Relaxed surfaces of Ca2Ir3O8 (R-3m)

Miller indices refer to the conventional cell with roughly a = 6.3 Å, c = 15.0 Å. A slab's termination, or an adsorbate's site, needn't be the most stable one. Unless it was free, the lattice is the bulk crystal's, which may come from another functional.

A (0001) slab with N added as an adsorbate (4 Ca, 6 Ir, 1 N and 16 O atoms), relaxed in RPBE with the first 14 atoms held:
27
Lattice="6.3624 0 0 -3.1812 5.51 0 0 0 24.5797" pbc="T T F"
Ca 0 0 6.8
O 1.775 1.025 7.474
O 4.587 1.025 7.474
O 3.181 3.46 7.474
O 0 3.673 7.484
Ir 3.181 0.006 8.468
Ir 1.595 2.752 8.468
Ir 4.767 2.752 8.468
O 3.181 1.837 9.409
O 0 2.024 9.514
O -1.428 4.498 9.514
O 1.428 4.498 9.514
Ca 0 0 10.778
Ca 0 3.673 11.301
O 3.362 1.479 12.488
O 1.79 4.623 12.547
O 0.042 1.61 12.58
O -1.74 4.644 12.611
Ir 1.684 0.888 13.607
Ir 3.201 3.596 13.636
Ir 4.808 0.879 13.678
O 1.838 2.556 14.56
O 3.189 0.176 14.66
O 4.62 2.623 14.667
N 2.642 4.937 14.895
O 0.199 0.567 14.998
Ca 0.097 3.624 15.306

A (0001) slab with N added as an adsorbate (4 Ca, 6 Ir, 1 N and 16 O atoms), relaxed in RPBE with the first 14 atoms held:
27
Lattice="6.3624 0 0 -3.1812 5.51 0 0 0 24.5797" pbc="T T F"
Ca 0 0 6.8
O 1.775 1.025 7.474
O 4.587 1.025 7.474
O 3.181 3.46 7.474
O 0 3.673 7.484
Ir 3.181 0.006 8.468
Ir 1.595 2.752 8.468
Ir 4.767 2.752 8.468
O 3.181 1.837 9.409
O 0 2.024 9.514
O -1.428 4.498 9.514
O 1.428 4.498 9.514
Ca 0 0 10.778
Ca 0 3.673 11.301
O 0 1.645 12.507
O 3.181 1.61 12.482
O -1.796 4.632 12.627
O 1.796 4.632 12.627
Ir 1.605 0.921 13.551
Ir 4.757 0.921 13.551
Ir 3.181 3.589 13.721
O 3.181 0.203 14.571
O 1.748 2.567 14.603
O 4.615 2.567 14.603
O 0 0.526 14.942
N 3.181 4.722 15.201
Ca 0 3.671 15.317

A (0001) slab with N added as an adsorbate (4 Ca, 6 Ir, 1 N and 16 O atoms), relaxed in RPBE with the first 14 atoms held:
27
Lattice="6.3624 0 0 -3.1812 5.51 0 0 0 24.5797" pbc="T T F"
Ca 0 0 6.8
O 1.775 1.025 7.474
O 4.587 1.025 7.474
O 3.181 3.46 7.474
O 0 3.673 7.484
Ir 3.181 0.006 8.468
Ir 1.595 2.752 8.468
Ir 4.767 2.752 8.468
O 3.181 1.837 9.409
O 0 2.024 9.514
O -1.428 4.498 9.514
O 1.428 4.498 9.514
Ca 0 0 10.778
Ca 0 3.673 11.301
O 0 1.654 12.545
O 3.181 1.853 12.601
O -1.768 4.689 12.558
O 1.768 4.689 12.558
Ir 1.628 0.91 13.621
Ir 4.735 0.91 13.621
Ir 3.181 3.689 13.588
O 0 0.026 14.59
N 3.181 0.329 14.625
O 1.773 2.713 14.582
O 4.59 2.713 14.582
Ca 0 3.088 15.687
O 0 5.362 15.834

A (0001) slab (4 Ca, 6 Ir and 16 O atoms), relaxed in RPBE with the first 14 atoms held:
26
Lattice="6.3624 0 0 -3.1812 5.51 0 0 0 24.5797" pbc="T T F"
Ca 0 0 6.8
O 1.775 1.025 7.474
O 4.587 1.025 7.474
O 3.181 3.46 7.474
O 0 3.673 7.484
Ir 3.181 0.006 8.468
Ir 1.595 2.752 8.468
Ir 4.767 2.752 8.468
O 3.181 1.837 9.409
O 0 2.024 9.514
O -1.428 4.498 9.514
O 1.428 4.498 9.514
Ca 0 0 10.778
Ca 0 3.673 11.301
O -0.002 1.645 12.567
O -1.754 4.678 12.566
O 1.751 4.677 12.566
O 3.179 1.827 12.675
Ir 1.593 0.913 13.614
Ir 4.766 0.912 13.613
Ir 3.179 3.66 13.613
O 3.18 0.204 14.607
O 1.776 2.64 14.609
O 4.584 2.64 14.608
O 3.178 5.501 14.602
Ca -0.001 3.663 15.279

A (11-23) slab (8 Ca, 12 Ir and 32 O atoms, net moment 3.7 μB), relaxed in r2SCAN with the first 20 atoms held:
52
Lattice="6.1565 0 0 -2.9659 10.3767 0 0 0 25.5734" pbc="T T F"
Ir 1.708 4.207 10.945
Ir 3.303 9.396 10.945
Ca -1.089 6.014 11.109
O 1.299 6.125 11.347
O -0.126 0.884 11.631
O 3.541 4.388 11.727
O -1.05 9.787 11.783
Ir 1.708 1.368 12.271
O 1.499 3.325 12.758
O 3.065 8.725 12.815
O 3.541 1.852 12.911
O -0.85 6.988 13.195
Ca 1.538 7.099 13.433
Ir 3.303 3.717 13.597
Ir -1.258 8.905 13.597
Ca 5.068 0.335 13.762
O 1.299 0.446 13.999
O 3.065 5.582 14.283
O -1.05 4.109 14.436
O 0.575 9.085 14.379
O 0.41 3.012 7.298
O -0.214 9.684 7.545
O 2.115 8.008 7.884
Ca -1.716 8.09 8.188
Ir 0.222 4.455 8.31
Ca 1.75 1.302 8.399
Ir 1.464 9.825 8.376
O 4.07 1.236 8.769
O -0.135 6.438 8.865
O 1.934 5.128 9.116
O -2.714 10.083 9.061
Ir 1.65 7.051 9.592
O -0.133 4.013 10.164
O 1.472 9.016 10.169
O 3.522 7.532 10.252
O 2.065 2.276 10.516
Ca 4.445 2.348 10.758
Ir -1.277 6.075 14.958
O 3.064 3.037 15.439
O -1.603 8.032 15.435
O 0.542 6.674 15.595
O 5.459 1.325 15.857
Ca 1.533 1.402 16.174
Ir 4.896 3.237 16.267
Ca 2.074 5.053 16.343
Ir 0.18 8.58 16.278
O 4.4 5.133 16.626
O 0.518 3.471 16.776
O 1.903 9.04 17.02
Ir 4.175 0.408 17.077
O -0.426 9.804 17.638
O 4.049 2.196 17.714

A (01-12) slab (6 Ca, 9 Ir and 24 O atoms, net moment 4.4 μB), relaxed in r2SCAN with the first 15 atoms held:
39
Lattice="6.1565 0 0 0 6.2678 0 0 0 28.1" pbc="T T F"
O 5.107 0 11.807
O 5.307 3.134 11.901
Ca 1.538 3.134 12.164
O 3.065 1.399 12.292
O 3.065 4.869 12.292
Ir 4.898 1.567 13.077
Ir 4.898 4.701 13.077
O 0.575 1.735 13.862
O 0.575 4.533 13.862
Ca 2.102 0 13.991
O 4.49 0 14.253
O 4.689 3.134 14.347
Ir 0.337 3.134 15.273
O 2.141 3.134 16.199
O 2.341 0 16.293
O 2.212 0 7.545
Ca 4.487 0 7.874
O 6.11 1.636 8.04
O 6.11 4.632 8.04
Ir 1.682 1.617 8.661
Ir 1.682 4.651 8.661
O 3.532 1.425 9.469
O 3.532 4.843 9.469
Ca 5.061 3.134 9.597
O 1.292 3.134 9.881
O 1.509 0 9.991
Ir 3.294 0 10.884
Ca 4.734 0 16.485
O 0.087 1.727 16.684
O 0.087 4.541 16.684
Ir 1.913 1.579 17.493
Ir 1.913 4.689 17.493
O 3.757 1.458 18.287
Ca 5.403 3.134 18.318
O 3.757 4.81 18.287
O 1.492 3.134 18.644
O 1.734 0 18.793
Ir 3.658 0 19.56
O 4.254 0 21.139

A (01-15) slab (8 Ca, 12 Ir and 32 O atoms, net moment 5 μB), relaxed in r2SCAN:
52
Lattice="6.2678 0 0 3.1339 10.3272 0 0 0 25.4916" pbc="T T F"
O 4.671 7.819 7.88
O 8.207 7.823 7.879
Ir 3.304 6.625 8.232
Ca 3.309 9.628 8.192
O 2.031 5.24 8.807
O 4.577 5.24 8.794
O 3.313 1.894 8.932
O 6.439 1.414 8.964
Ir 3.306 3.875 9.313
Ca 6.442 8.137 9.426
O 4.745 9.593 10.02
O 8.146 9.595 10.023
Ir 1.73 1.268 10.168
Ir 4.886 1.265 10.172
O 1.806 3.195 10.42
O 4.815 3.195 10.402
Ca 6.444 4.741 10.623
O 6.444 0.83 11.403
O 3.311 1.129 11.377
O 6.445 6.928 11.446
Ir 3.311 9.149 11.396
O 3.311 7.092 11.51
Ca 3.311 3.4 12.279
O 1.56 4.831 12.729
O 5.064 4.829 12.723
Ir 4.878 6.798 12.746
Ir 8.012 6.798 12.746
O 4.694 8.765 12.762
O 8.198 8.766 12.768
Ca 6.445 10.195 13.212
O 6.445 6.504 13.981
O 3.311 6.667 14.046
O 3.311 2.139 14.115
O 6.444 2.438 14.089
Ir 6.444 4.447 14.096
Ca 3.31 8.854 14.868
O 1.806 0.073 15.071
O 4.815 0.074 15.089
Ir 1.73 2 15.323
Ir 4.886 2.004 15.32
O 1.611 4.003 15.472
O 5.012 4.001 15.468
Ca 3.308 5.459 16.065
Ir 6.44 9.721 16.179
O 6.439 1.854 16.527
O 3.313 1.375 16.56
O 5.165 8.355 16.684
O 7.711 8.356 16.697
Ca 6.443 3.968 17.3
Ir 6.438 6.97 17.26
O 5.073 5.773 17.612
O 7.805 5.777 17.612

A (10-11) slab (4 Ca, 6 Ir and 16 O atoms, net moment 2.7 μB), relaxed in r2SCAN with the first 13 atoms held:
26
Lattice="6.1565 0 0 -2.9659 5.395 0 0 0 23.9554" pbc="T T F"
O 4.465 1 10.268
O -0.126 3.715 10.486
Ir 0.112 1.754 10.806
Ir 1.708 4.452 10.806
O -2.616 5.188 11.125
O 1.916 2.508 11.344
Ca -1.089 4.285 12.612
O -0.126 2.09 12.764
O 1.299 4.498 12.764
Ir 1.708 2.631 13.357
O 2.116 0.764 13.949
O 3.541 3.173 13.949
Ca 4.504 0.977 14.102
O 2.84 0.405 7.683
Ca 1.923 2.504 7.72
O 4.204 2.711 7.683
Ir 4.547 0.952 8.283
O 0.318 1.421 8.828
O 2.099 4.431 8.828
Ca -1.653 4.618 8.953
O 1.485 2.763 15.379
O 6.078 0.047 15.504
Ir 1.728 0.774 15.862
Ir 3.345 3.508 15.862
O 3.427 1.614 16.336
O -1.21 4.356 16.5

A (02-21) slab (8 Ca, 12 Ir and 32 O atoms, net moment 7.8 μB), relaxed in r2SCAN:
52
Lattice="6.2678 0 0 -3.1339 10.1244 0 0 0 25.367" pbc="T T F"
O 0 7.045 7.577
O 1.425 2.03 7.681
O 4.843 2.03 7.681
O 3.134 6.749 7.734
Ca 3.134 0.761 8.355
Ir -1.554 7.6 8.573
Ir 1.554 7.6 8.573
Ir 0 2.567 8.663
Ca 3.134 4.776 9.065
O 0 8.721 9.319
O 3.134 8.499 9.551
O 1.397 3.587 9.881
O 4.871 3.587 9.881
O -1.757 6.512 10.182
O 1.757 6.512 10.182
O 0 1.49 10.357
O 3.134 1.388 10.497
Ca 0 5.131 10.959
Ir 3.134 7.379 11.301
Ir 1.564 2.262 11.398
Ir 4.704 2.262 11.398
Ca 0 9.47 11.66
O 0 3.157 12.271
O 3.134 3.019 12.445
O -1.748 8.201 12.453
O 1.748 8.201 12.453
O 1.748 0.953 12.914
O 4.52 0.953 12.914
O 3.134 6.135 12.922
O 0 5.997 13.096
Ca 3.134 9.808 13.707
Ir -1.564 6.892 13.969
Ir 1.564 6.892 13.969
Ir 3.134 1.776 14.066
Ca 0 4.023 14.408
O 3.134 7.767 14.87
O 0 7.665 15.01
O 1.757 2.642 15.185
O 4.511 2.642 15.185
O -1.397 5.568 15.486
O 1.397 5.568 15.486
O 3.134 0.656 15.816
O 0 0.433 16.048
Ca 3.134 4.378 16.302
Ir 0 6.587 16.704
Ir 1.554 1.554 16.794
Ir 4.713 1.554 16.794
Ca 3.134 8.394 17.012
O 3.134 2.405 17.633
O -1.425 7.124 17.686
O 1.425 7.124 17.686
O 0 2.109 17.789

A (10-14) slab (8 Ca, 12 Ir and 32 O atoms, net moment 5.8 μB), relaxed in r2SCAN with the first 21 atoms held:
52
Lattice="6.2678 0 0 0 8.7857 0 0 0 26.5027" pbc="T T F"
Ir 1.567 6.314 11.026
Ir 4.701 6.314 11.026
Ca 3.134 1.001 11.284
O 0 7.578 11.267
O 3.134 7.479 11.464
O 1.735 2.674 12.291
O 4.533 2.674 12.291
Ir 3.134 4.078 12.564
O 1.735 5.482 12.838
O 4.533 5.482 12.838
O 3.134 0.677 13.664
Ca 3.134 7.155 13.845
O 0 0.578 13.862
Ir 1.567 1.842 14.103
Ir 4.701 1.842 14.103
O 3.134 3.106 14.344
Ca 0 5.315 14.362
O 0 3.007 14.542
O 1.399 6.988 15.368
O 4.869 6.988 15.368
Ir 0 8.392 15.642
O 3.134 1.002 7.101
O 0 0.744 7.575
Ir 1.596 2.038 7.843
Ir 4.672 2.038 7.843
O 3.134 3.225 7.924
O 0 3.19 8.388
Ca 0 5.408 8.424
Ca 3.134 8.219 8.609
O 1.377 7.033 9.119
O 4.891 7.033 9.119
Ir 0 8.514 9.388
O 1.495 1.104 9.607
O 4.773 1.104 9.607
O 0 5.107 10.614
Ca 0 2.812 10.782
O 3.134 5.03 10.76
O 1.406 0.998 15.908
O 4.862 0.998 15.908
O 0 5.008 16.658
O 3.134 4.867 16.818
Ca 0 2.7 17.01
Ir 1.584 6.146 17.185
Ir 4.684 6.146 17.185
Ca 3.134 0.788 17.463
O 3.134 7.294 17.548
O 0 7.42 17.461
O 1.824 2.477 18.366
O 4.444 2.477 18.366
Ir 3.134 3.801 18.483
O 1.745 5.15 18.8
O 4.523 5.15 18.8
